Relaxed structures from a DFT study of Au on Si's site at the Frank partial of interstitial type in Si (Fd-3m)

They can include metastable forms and reference structures, such as a clean host or a free molecule. Learned potentials proposed many of the starting structures, and made any amorphous part.

The defect in the dipole's cell (AuSi623), relaxed in r2SCAN:
624
Lattice="20.0514 -20.3168 -0.0005 20.2121 20.3168 -0.0013 0 0 15.3992" pbc="T T T"
Si 25.355 -12.396 0.018
Si 18.648 -9.761 0.019
Si 14.117 -9.165 0.007
Si 20.897 -9.011 0.036
Si 14.14 -6.772 0.043
Si 25.564 6.796 0.037
Si 18.799 9.017 0.035
Si 25.579 9.187 0.001
Si 21.047 9.771 0.015
Si 14.332 12.394 0.021
Si 25.371 -10.054 0.051
Si 27.657 -9.53 0.09
Si 27.656 -7.151 0.1
Si 20.927 -6.66 0.071
Si 29.933 -6.61 0.089
Si 23.206 -5.971 0.088
Si 16.375 -5.899 0.065
Si 29.934 -4.238 0.134
Si 23.261 -3.594 0.12
Si 16.393 -3.518 0.113
Si 25.544 -2.88 0.145
Si 11.805 -2.814 0.119
Si 18.673 -2.738 0.119
Si 21.048 2.75 0.117
Si 27.853 2.83 0.068
Si 23.326 3.532 0.106
Si 16.457 3.6 0.132
Si 23.333 5.913 0.059
Si 16.498 5.976 0.093
Si 9.776 6.556 0.125
Si 18.777 6.666 0.072
Si 12.044 7.132 0.111
Si 12.039 9.513 0.091
Si 14.323 10.049 0.054
Si 25.457 -0.451 0.175
Si 18.728 -0.365 0.183
Si 21.008 0.377 0.179
Si 14.17 2.89 0.161
Si 9.758 4.158 0.173
Si 14.182 0.469 0.274
Si 11.919 -0.297 0.424
Si 27.652 0.348 0.354
Si 8.295 -1.339 1.473
Si 6.007 -1.135 1.6
Si 31.222 1.285 1.58
Si 33.623 -1.128 1.743
Si 5.95 1.127 1.661
Si 33.542 1.133 1.677
Si 3.839 1.956 1.745
Si 37.792 1.975 1.748
Si 22.073 18.35 1.738
Si 19.73 -19.147 1.762
Si 17.551 -15.999 1.848
Si 6.384 -4.764 1.843
Si 8.504 -3.634 1.841
Si 35.758 -1.94 1.778
Si 22.124 16.009 1.838
Si 19.923 19.158 1.762
Si 24.114 -16.06 1.874
Si 19.747 -15.205 1.863
Si 26.44 -13.252 1.943
Si 13.068 -13.216 1.876
Si 19.749 -12.874 1.902
Si 15.254 -12.237 1.895
Si 21.985 -12.146 1.92
Si 15.273 -9.877 1.929
Si 10.81 -9.57 1.895
Si 17.503 -9.018 1.947
Si 10.859 -7.191 1.89
Si 33.316 -4.736 1.902
Si 35.61 -4.25 1.876
Si 31.147 3.622 1.852
Si 6.36 4.739 1.9
Si 33.275 4.769 1.851
Si 28.841 7.22 1.889
Si 22.196 9.032 1.942
Si 28.887 9.599 1.892
Si 24.422 9.895 1.923
Si 17.703 12.151 1.92
Si 24.429 12.252 1.887
Si 19.937 12.883 1.897
Si 26.613 13.227 1.867
Si 13.247 13.252 1.946
Si 19.93 15.214 1.858
Si 28.739 -10.445 2.021
Si 22.011 -9.811 1.957
Si 24.286 -9.185 1.978
Si 30.998 -7.511 2.025
Si 24.317 -6.823 2.005
Si 17.527 -6.655 1.985
Si 26.596 -6.203 2.024
Si 12.983 -6.031 1.971
Si 19.791 -5.879 2
Si 26.693 -3.801 2.037
Si 12.974 -3.595 2.034
Si 19.833 -3.514 2.038
Si 28.991 -3.197 2.049
Si 22.126 -2.783 2.05
Si 15.236 -2.737 2.044
Si 24.494 2.749 2.035
Si 19.893 3.527 2.038
Si 26.752 3.618 2.02
Si 19.921 5.891 1.999
Si 26.722 6.053 1.966
Si 13.11 6.2 2.04
Si 22.182 6.67 1.98
Si 15.391 6.822 2.015
Si 8.695 7.491 2.035
Si 15.41 9.185 1.982
Si 17.686 9.815 1.957
Si 10.959 10.429 2.021
Si 22.17 -0.406 2.112
Si 24.452 0.348 2.144
Si 17.584 0.42 2.114
Si 17.604 2.796 2.059
Si 10.793 3.152 2.133
Si 13.074 3.794 2.076
Au 28.764 -0.776 2.216
Si 15.315 -0.342 2.171
Si 10.878 0.715 2.424
Si 8.824 -0.07 3.336
Si 5.025 -1.923 3.547
Si 30.686 0.079 3.533
Si 7.151 1.595 3.58
Si 34.621 1.932 3.571
Si 20.746 -18.343 3.689
Si 32.42 -1.58 3.682
Si 2.868 -1.157 3.653
Si 36.815 -1.147 3.677
Si 2.834 1.157 3.67
Si 36.78 1.169 3.659
Si 18.905 18.353 3.687
Si 20.825 -16 3.782
Si 23.043 -15.263 3.802
Si 16.453 -15.231 3.776
Si 16.427 -12.907 3.815
Si 23.076 -12.949 3.842
Si 18.641 -12.097 3.83
Si 11.96 -10.221 3.823
Si 9.71 -6.537 3.805
Si 5.178 -4.213 3.758
Si 9.73 -4.147 3.789
Si 32.238 -3.892 3.835
Si 7.442 3.881 3.822
Si 29.985 4.214 3.811
Si 34.493 4.227 3.764
Si 29.994 6.591 3.813
Si 32.128 7.734 3.806
Si 27.741 10.256 3.818
Si 21.049 12.112 3.826
Si 27.786 12.62 3.797
Si 23.261 12.924 3.808
Si 16.612 12.954 3.841
Si 23.221 15.246 3.769
Si 16.635 15.269 3.801
Si 18.852 16.01 3.778
Si 25.357 -12.393 3.869
Si 25.373 -10.05 3.901
Si 18.654 -9.755 3.868
Si 27.66 -9.523 3.942
Si 14.121 -9.16 3.857
Si 20.904 -9.003 3.885
Si 27.66 -7.141 3.949
Si 14.142 -6.769 3.892
Si 20.941 -6.649 3.919
Si 23.225 -5.958 3.932
Si 16.377 -5.896 3.913
Si 23.332 3.532 3.948
Si 23.335 5.913 3.907
Si 16.498 5.976 3.942
Si 18.777 6.667 3.92
Si 25.565 6.797 3.886
Si 18.799 9.018 3.885
Si 25.58 9.189 3.85
Si 12.038 9.514 3.945
Si 21.047 9.771 3.864
Si 14.323 10.05 3.905
Si 14.332 12.394 3.871
Si 29.932 -6.582 3.975
Si 29.927 -4.201 3.973
Si 23.298 -3.576 3.96
Si 16.395 -3.517 3.961
Si 25.605 -2.879 3.963
Si 11.804 -2.813 3.968
Si 18.676 -2.737 3.966
Si 25.745 -0.453 4.028
Si 18.733 -0.365 4.029
Si 21.015 0.377 4.02
Si 21.053 2.75 3.963
Si 14.17 2.89 4.01
Si 27.937 2.911 3.988
Si 16.457 3.6 3.98
Si 9.757 4.159 4.024
Si 9.776 6.557 3.976
Si 12.043 7.133 3.962
Si 14.181 0.469 4.123
Si 28.097 0.444 4.237
Si 11.918 -0.297 4.274
Si 8.292 -1.339 5.323
Si 6.004 -1.135 5.45
Si 31.425 1.393 5.398
Si 33.717 -1.118 5.547
Si 5.947 1.127 5.511
Si 33.697 1.147 5.5
Si 19.73 -19.146 5.61
Si 35.827 -1.951 5.607
Si 3.836 1.956 5.595
Si 37.793 1.978 5.595
Si 22.071 18.352 5.587
Si 19.92 19.159 5.608
Si 24.113 -16.06 5.724
Si 17.551 -15.996 5.695
Si 19.748 -15.203 5.711
Si 13.087 -13.195 5.729
Si 15.268 -12.224 5.745
Si 10.811 -9.568 5.747
Si 10.86 -7.189 5.741
Si 6.383 -4.763 5.692
Si 35.622 -4.254 5.726
Si 8.503 -3.634 5.691
Si 31.199 3.686 5.718
Si 33.315 4.798 5.708
Si 28.839 7.231 5.747
Si 28.887 9.606 5.747
Si 24.429 12.252 5.736
Si 19.937 12.884 5.746
Si 26.613 13.228 5.717
Si 19.93 15.215 5.707
Si 22.124 16.011 5.687
Si 26.44 -13.252 5.793
Si 19.752 -12.871 5.751
Si 21.988 -12.141 5.77
Si 15.28 -9.867 5.779
Si 22.015 -9.805 5.807
Si 24.291 -9.176 5.827
Si 17.509 -9.012 5.796
Si 17.532 -6.65 5.833
Si 12.983 -6.03 5.821
Si 19.797 -5.874 5.846
Si 33.327 -4.74 5.756
Si 6.359 4.739 5.75
Si 19.921 5.891 5.847
Si 26.716 6.076 5.825
Si 22.182 6.67 5.827
Si 22.196 9.032 5.791
Si 15.41 9.185 5.831
Si 17.685 9.816 5.807
Si 24.422 9.896 5.772
Si 17.703 12.152 5.769
Si 13.253 13.25 5.799
Si 28.741 -10.443 5.871
Si 31.002 -7.512 5.883
Si 24.322 -6.811 5.857
Si 26.604 -6.193 5.877
Si 26.653 -3.781 5.904
Si 12.974 -3.594 5.883
Si 19.842 -3.509 5.881
Si 28.928 -3.129 5.939
Si 22.139 -2.78 5.886
Si 15.237 -2.737 5.892
Si 22.211 -0.403 5.921
Si 24.518 0.351 5.934
Si 17.605 2.796 5.906
Si 24.497 2.754 5.876
Si 19.894 3.527 5.883
Si 26.736 3.65 5.887
Si 13.073 3.794 5.926
Si 13.109 6.2 5.89
Si 15.39 6.822 5.864
Si 8.695 7.493 5.886
Si 10.961 10.429 5.877
Si 15.315 -0.343 6.018
Si 17.585 0.419 5.958
Si 10.792 3.152 5.983
Si 28.846 -0.665 6.296
Si 10.874 0.714 6.274
Si 8.819 -0.069 7.186
Si 30.881 0.097 7.244
Si 5.023 -1.923 7.397
Si 7.144 1.595 7.432
Si 34.66 1.943 7.442
Si 20.745 -18.343 7.541
Si 32.543 -1.577 7.48
Si 2.866 -1.157 7.503
Si 36.828 -1.145 7.531
Si 2.833 1.157 7.521
Si 36.808 1.17 7.523
Si 18.915 18.353 7.542
Si 20.824 -16 7.632
Si 16.467 -15.226 7.63
Si 5.179 -4.212 7.607
Si 9.729 -4.146 7.639
Si 34.512 4.236 7.624
Si 27.784 12.624 7.649
Si 23.221 15.248 7.617
Si 18.857 16.01 7.629
Si 23.043 -15.262 7.652
Si 16.433 -12.903 7.667
Si 23.077 -12.947 7.692
Si 25.358 -12.39 7.718
Si 18.645 -12.096 7.681
Si 11.959 -10.226 7.673
Si 18.654 -9.755 7.718
Si 14.121 -9.161 7.706
Si 20.903 -9.005 7.735
Si 14.142 -6.769 7.742
Si 9.71 -6.536 7.655
Si 32.252 -3.87 7.675
Si 7.441 3.88 7.672
Si 29.965 4.185 7.657
Si 29.986 6.573 7.664
Si 25.559 6.808 7.742
Si 32.124 7.726 7.656
Si 18.799 9.018 7.733
Si 25.577 9.197 7.704
Si 21.046 9.772 7.712
Si 27.739 10.261 7.671
Si 21.049 12.113 7.674
Si 14.336 12.393 7.722
Si 23.26 12.927 7.656
Si 16.615 12.953 7.693
Si 16.641 15.268 7.653
Si 25.376 -10.045 7.751
Si 27.662 -9.518 7.792
Si 27.66 -7.133 7.802
Si 20.933 -6.653 7.77
Si 29.925 -6.55 7.812
Si 23.213 -5.965 7.785
Si 16.378 -5.896 7.762
Si 29.936 -4.145 7.846
Si 23.264 -3.587 7.818
Si 16.397 -3.516 7.808
Si 25.551 -2.878 7.837
Si 11.804 -2.814 7.817
Si 18.679 -2.737 7.81
Si 21.035 0.376 7.844
Si 21.051 2.75 7.808
Si 27.897 2.846 7.819
Si 23.328 3.529 7.794
Si 16.456 3.599 7.827
Si 23.333 5.913 7.754
Si 16.498 5.975 7.79
Si 9.776 6.556 7.826
Si 18.776 6.667 7.768
Si 12.044 7.132 7.814
Si 12.04 9.513 7.797
Si 14.324 10.048 7.756
Si 25.545 -0.453 7.945
Si 18.745 -0.365 7.863
Si 14.169 2.888 7.857
Si 9.757 4.158 7.873
Si 14.178 0.468 7.968
Si 11.916 -0.298 8.121
Si 27.794 0.322 8.134
Si 8.288 -1.338 9.174
Si 31.392 1.361 9.221
Si 5.999 -1.135 9.302
Si 33.676 1.153 9.344
Si 33.734 -1.11 9.41
Si 5.941 1.127 9.363
Si 3.829 1.956 9.449
Si 22.074 18.352 9.441
Si 19.739 -19.146 9.469
Si 6.382 -4.761 9.543
Si 8.503 -3.633 9.541
Si 35.84 -1.948 9.463
Si 37.806 1.979 9.459
Si 22.127 16.01 9.538
Si 19.925 19.159 9.465
Si 24.112 -16.061 9.574
Si 17.557 -15.995 9.55
Si 19.752 -15.203 9.564
Si 26.44 -13.251 9.642
Si 13.082 -13.203 9.578
Si 19.753 -12.871 9.602
Si 15.265 -12.229 9.595
Si 21.988 -12.143 9.62
Si 15.277 -9.872 9.629
Si 10.81 -9.57 9.596
Si 17.505 -9.016 9.646
Si 10.86 -7.191 9.59
Si 33.326 -4.734 9.602
Si 35.623 -4.25 9.575
Si 31.187 3.661 9.556
Si 6.358 4.739 9.599
Si 33.306 4.787 9.556
Si 28.836 7.224 9.595
Si 22.193 9.034 9.639
Si 28.886 9.602 9.595
Si 24.416 9.905 9.621
Si 17.706 12.15 9.619
Si 24.426 12.259 9.587
Si 19.939 12.883 9.597
Si 26.611 13.231 9.568
Si 13.253 13.255 9.645
Si 19.933 15.214 9.558
Si 28.741 -10.441 9.72
Si 22.013 -9.807 9.657
Si 24.289 -9.18 9.678
Si 30.999 -7.49 9.725
Si 24.313 -6.815 9.708
Si 17.526 -6.655 9.684
Si 26.594 -6.197 9.73
Si 12.983 -6.031 9.67
Si 19.789 -5.88 9.698
Si 12.975 -3.595 9.731
Si 19.824 -3.516 9.734
Si 22.112 -2.786 9.745
Si 15.237 -2.738 9.74
Si 24.471 2.754 9.733
Si 19.888 3.527 9.729
Si 26.727 3.623 9.729
Si 19.917 5.891 9.694
Si 26.715 6.061 9.667
Si 13.112 6.195 9.738
Si 22.177 6.671 9.674
Si 15.392 6.819 9.714
Si 8.695 7.494 9.735
Si 15.413 9.183 9.68
Si 17.687 9.814 9.657
Si 10.957 10.442 9.719
Si 26.63 -3.788 9.76
Si 28.908 -3.144 9.815
Si 22.133 -0.408 9.796
Si 17.583 0.419 9.794
Si 24.396 0.355 9.836
Si 17.601 2.795 9.752
Si 10.793 3.15 9.832
Si 13.075 3.79 9.775
Si 15.315 -0.343 9.86
Si 28.813 -0.703 10.118
Si 10.879 0.713 10.123
Si 8.824 -0.07 11.035
Si 30.847 0.084 11.075
Si 5.019 -1.922 11.251
Si 32.522 -1.582 11.321
Si 7.149 1.595 11.278
Si 34.637 1.937 11.296
Si 20.738 -18.344 11.405
Si 2.861 -1.157 11.36
Si 36.827 -1.144 11.391
Si 2.827 1.157 11.379
Si 36.792 1.17 11.373
Si 18.914 18.353 11.398
Si 20.824 -16.001 11.486
Si 23.043 -15.263 11.503
Si 16.46 -15.23 11.48
Si 16.428 -12.907 11.517
Si 23.075 -12.949 11.543
Si 18.641 -12.099 11.531
Si 11.957 -10.23 11.522
Si 9.71 -6.537 11.505
Si 5.178 -4.211 11.459
Si 9.73 -4.146 11.489
Si 32.246 -3.875 11.524
Si 7.442 3.88 11.52
Si 29.957 4.171 11.498
Si 34.503 4.231 11.475
Si 29.985 6.562 11.509
Si 32.12 7.721 11.505
Si 25.574 9.197 11.546
Si 27.739 10.259 11.519
Si 21.049 12.112 11.527
Si 27.785 12.623 11.497
Si 23.26 12.927 11.51
Si 16.616 12.953 11.541
Si 23.221 15.248 11.471
Si 16.642 15.268 11.501
Si 18.857 16.01 11.479
Si 25.357 -12.392 11.568
Si 25.373 -10.048 11.601
Si 18.65 -9.758 11.568
Si 27.66 -9.521 11.641
Si 14.118 -9.165 11.556
Si 20.899 -9.009 11.585
Si 14.139 -6.773 11.592
Si 20.927 -6.658 11.62
Si 23.206 -5.97 11.637
Si 16.373 -5.9 11.613
Si 23.307 3.539 11.645
Si 23.324 5.919 11.603
Si 16.499 5.974 11.642
Si 18.778 6.665 11.62
Si 25.553 6.81 11.58
Si 18.8 9.017 11.585
Si 12.041 9.509 11.635
Si 21.047 9.77 11.564
Si 14.325 10.047 11.602
Si 14.337 12.392 11.568
Si 27.656 -7.137 11.653
Si 29.922 -6.556 11.665
Si 29.93 -4.153 11.714
Si 23.249 -3.593 11.67
Si 16.389 -3.52 11.66
Si 25.533 -2.883 11.693
Si 11.806 -2.814 11.667
Si 18.667 -2.74 11.664
Si 18.704 -0.367 11.718
Si 20.968 0.378 11.704
Si 21.033 2.751 11.659
Si 27.884 2.834 11.662
Si 14.172 2.888 11.709
Si 16.459 3.598 11.679
Si 9.758 4.157 11.722
Si 9.777 6.555 11.674
Si 12.045 7.129 11.656
Si 25.512 -0.457 11.79
Si 14.187 0.468 11.819
Si 11.923 -0.298 11.971
Si 27.77 0.306 11.957
Si 8.294 -1.339 13.022
Si 31.354 1.344 13.077
Si 6.006 -1.135 13.15
Si 5.95 1.127 13.211
Si 33.641 1.145 13.193
Si 19.713 -19.147 13.327
Si 35.815 -1.947 13.313
Si 33.702 -1.118 13.266
Si 3.839 1.956 13.297
Si 37.77 1.973 13.323
Si 22.063 18.353 13.297
Si 19.91 19.158 13.326
Si 24.114 -16.06 13.424
Si 17.548 -15.999 13.402
Si 19.745 -15.207 13.414
Si 13.077 -13.209 13.428
Si 15.26 -12.233 13.445
Si 10.809 -9.572 13.445
Si 10.859 -7.192 13.44
Si 6.384 -4.763 13.393
Si 33.329 -4.74 13.448
Si 35.623 -4.253 13.422
Si 8.504 -3.633 13.39
Si 31.177 3.65 13.402
Si 6.36 4.738 13.449
Si 33.296 4.781 13.405
Si 28.835 7.218 13.441
Si 28.886 9.597 13.442
Si 24.429 12.252 13.437
Si 19.937 12.883 13.448
Si 26.612 13.229 13.417
Si 19.929 15.215 13.41
Si 22.123 16.011 13.39
Si 26.44 -13.253 13.491
Si 19.748 -12.875 13.452
Si 21.984 -12.146 13.47
Si 15.274 -9.875 13.478
Si 22.009 -9.811 13.507
Si 24.285 -9.185 13.528
Si 17.502 -9.019 13.496
Si 17.523 -6.657 13.534
Si 12.982 -6.032 13.521
Si 19.784 -5.883 13.549
Si 19.919 5.891 13.549
Si 26.706 6.07 13.501
Si 22.18 6.67 13.53
Si 22.195 9.032 13.492
Si 15.411 9.184 13.53
Si 17.686 9.815 13.507
Si 24.421 9.895 13.473
Si 17.703 12.151 13.47
Si 13.254 13.248 13.49
Si 28.74 -10.447 13.568
Si 31.006 -7.526 13.56
Si 24.309 -6.821 13.559
Si 26.589 -6.205 13.581
Si 26.622 -3.797 13.609
Si 12.974 -3.595 13.583
Si 19.82 -3.52 13.586
Si 22.106 -2.789 13.599
Si 15.236 -2.738 13.594
Si 22.095 -0.411 13.629
Si 17.602 2.795 13.608
Si 24.456 2.756 13.572
Si 19.89 3.527 13.588
Si 26.706 3.644 13.559
Si 13.075 3.793 13.625
Si 13.111 6.2 13.588
Si 15.392 6.82 13.564
Si 8.695 7.49 13.583
Si 10.962 10.419 13.559
Si 28.896 -3.149 13.676
Si 15.314 -0.343 13.72
Si 17.582 0.419 13.663
Si 24.336 0.358 13.657
Si 10.794 3.151 13.681
Si 28.751 -0.697 13.965
Si 10.881 0.714 13.972
Si 8.826 -0.07 14.884
Si 30.784 0.062 14.931
Si 5.027 -1.923 15.097
Si 7.153 1.595 15.13
Si 20.748 -18.344 15.243
Si 32.474 -1.592 15.173
Si 2.871 -1.157 15.205
Si 2.836 1.156 15.221
Si 36.739 1.167 15.237
Si 34.566 1.918 15.173
Si 20.824 -16.001 15.333
Si 16.449 -15.237 15.331
Si 5.179 -4.213 15.308
Si 9.73 -4.147 15.339
Si 36.787 -1.149 15.254
Si 29.939 4.158 15.34
Si 34.488 4.22 15.327
Si 27.786 12.62 15.346
Si 23.222 15.246 15.319
Si 18.85 16.011 15.331
Si 18.884 18.355 15.255
Si 23.043 -15.264 15.352
Si 23.074 -12.95 15.392
Si 16.422 -12.913 15.367
Si 18.636 -12.103 15.381
Si 11.956 -10.231 15.371
Si 9.71 -6.537 15.354
Si 32.237 -3.895 15.362
Si 7.443 3.881 15.371
Si 29.984 6.553 15.355
Si 32.115 7.72 15.352
Si 27.74 10.256 15.367
Si 21.049 12.112 15.376
Si 23.261 12.924 15.358
Si 16.611 12.955 15.393
Si 16.634 15.271 15.354
